Relaxed crystal structures

SrNd2Te4 (P2/m), relaxed in r2SCAN+rVV10:
{"group": "P2/m", "cell": {"a": 7.749, "b": 4.549, "c": 8.022, "beta": 108.13}, "sites": [["Sr", "1a", 0, 0, 0], ["Nd", "1f", 0, 0.5, 0.5], ["Nd", "1g", 0.5, 0, 0.5], ["Te", "2m", 0.2458, 0, 0.7349], ["Te", "2n", 0.2613, 0.5, 0.2586]]}

Al3SbTe3 (Pmm2), relaxed in r2SCAN+rVV10:
{"group": "Pmm2", "cell": {"a": 4.233, "b": 8.481, "c": 6.087}, "sites": [["Al", "1a", 0, 0, 0], ["Al", "2h", 0.5, 0.2603, 0.5065], ["Sb", "1c", 0.5, 0, 0.2603], ["Te", "2g", 0, 0.2669, 0.7776], ["Te", "1d", 0.5, 0.5, 0.2522]]}

Al3SbTe3 (Amm2), relaxed in r2SCAN+rVV10:
{"group": "Amm2", "cell": {"a": 4.248, "b": 10.564, "c": 9.974}, "sites": [["Al", "2a", 0, 0, 0], ["Al", "4e", 0.5, 0.159, 0.6352], ["Sb", "2b", 0.5, 0, 0.8459], ["Te", "2b", 0.5, 0, 0.4426], ["Te", "4d", 0, 0.309, 0.6748]]}

BeAl2Te4 (Amm2), relaxed in r2SCAN+rVV10:
{"group": "Amm2", "cell": {"a": 4.125, "b": 10.471, "c": 9.573}, "sites": [["Be", "2a", 0, 0, 0], ["Al", "4e", 0.5, 0.1635, 0.6281], ["Te", "2b", 0.5, 0, 0.8531], ["Te", "2b", 0.5, 0, 0.4339], ["Te", "4d", 0, 0.3157, 0.6639]]}

MgAl2Te4 (Pmm2), relaxed in r2SCAN+rVV10:
{"group": "Pmm2", "cell": {"a": 4.213, "b": 8.468, "c": 6.342}, "sites": [["Mg", "1a", 0, 0, 0], ["Al", "2h", 0.5, 0.2712, 0.5175], ["Te", "1c", 0.5, 0, 0.2897], ["Te", "2g", 0, 0.2742, 0.7706], ["Te", "1d", 0.5, 0.5, 0.2516]]}

LiAlSiTe4 (Pm), relaxed in r2SCAN+rVV10:
{"group": "Pm", "cell": {"a": 8.2, "b": 4.071, "c": 6.383, "beta": 88.23}, "sites": [["Li", "1a", 0, 0, 0], ["Al", "1b", 0.2793, 0.5, 0.5243], ["Si", "1b", 0.758, 0.5, 0.5005], ["Te", "1b", 0.0187, 0.5, 0.2763], ["Te", "1a", 0.2763, 0, 0.7759], ["Te", "1a", 0.7396, 0, 0.752], ["Te", "1b", 0.5309, 0.5, 0.2509]]}

LiAlSiTe4 (Pm), relaxed in r2SCAN:
{"group": "Pm", "cell": {"a": 8.224, "b": 4.093, "c": 6.522, "beta": 88.13}, "sites": [["Li", "1a", 0, 0, 0], ["Al", "1b", 0.2776, 0.5, 0.5229], ["Si", "1b", 0.7588, 0.5, 0.4986], ["Te", "1b", 0.0182, 0.5, 0.2765], ["Te", "1a", 0.2734, 0, 0.768], ["Te", "1a", 0.7421, 0, 0.7447], ["Te", "1b", 0.5307, 0.5, 0.2575]]}

CdAl2Te4 (Pmm2), relaxed in r2SCAN+rVV10:
{"group": "Pmm2", "cell": {"a": 4.216, "b": 8.501, "c": 6.334}, "sites": [["Cd", "1a", 0, 0, 0], ["Al", "2h", 0.5, 0.2715, 0.5234], ["Te", "1c", 0.5, 0, 0.3023], ["Te", "2g", 0, 0.2801, 0.778], ["Te", "1d", 0.5, 0.5, 0.2574]]}

MgAl2Te4 (Amm2), relaxed in r2SCAN+rVV10:
{"group": "Amm2", "cell": {"a": 4.199, "b": 8.452, "c": 12.73}, "sites": [["Mg", "2a", 0, 0, 0], ["Al", "4e", 0.5, 0.2735, 0.2581], ["Te", "2b", 0.5, 0, 0.1438], ["Te", "2b", 0.5, 0, 0.6245], ["Te", "4d", 0, 0.2272, 0.3824]]}
